Relaxed surfaces of Al3BS6 (P21)

Miller indices refer to the conventional cell with roughly a = 7.0 Å, b = 5.7 Å, c = 9.7 Å, beta = 100.5°. A slab's termination, or an adsorbate's site, needn't be the most stable one. Unless it was free, the lattice is the bulk crystal's, which may come from another functional.

A (001) slab (12 Al, 4 B and 24 S atoms), relaxed in r2SCAN:
40
Lattice="5.6505 0 0 0 6.9723 0 0 0 30.0479" pbc="T T F"
S 4.47 1.55 6.97
S 4.474 5.458 6.971
S 1.839 3.496 7.629
S 1.519 0.031 7.77
Al 5.305 3.503 7.805
B 5.271 0.02 7.902
Al 2.825 1.724 8.782
Al 2.807 5.287 8.761
S 4.323 0.019 9.653
S 4.215 3.494 9.793
S 1.395 5.239 10.734
S 1.497 1.744 10.87
Al 5.65 0.038 11.736
Al 5.631 3.448 11.762
B 2.442 1.743 12.624
Al 2.477 5.232 12.731
S 4.341 1.731 12.757
S 4.663 5.24 12.884
S 1.637 0.215 13.553
S 1.642 3.275 13.555
S 4.467 3.697 16.493
S 4.462 6.758 16.495
S 1.838 1.732 17.164
Al 5.302 1.74 17.317
S 1.516 5.241 17.291
B 5.268 5.229 17.424
Al 2.806 3.525 18.286
Al 2.824 6.935 18.311
S 4.323 5.228 19.178
S 4.22 1.733 19.314
S 1.39 3.479 20.254
S 1.498 6.953 20.395
Al 5.632 1.685 21.287
Al 0 5.248 21.266
B 2.446 6.952 22.146
Al 2.479 3.469 22.243
S 4.344 6.942 22.278
S 4.665 3.477 22.419
S 1.648 1.515 23.077
S 1.645 5.423 23.077
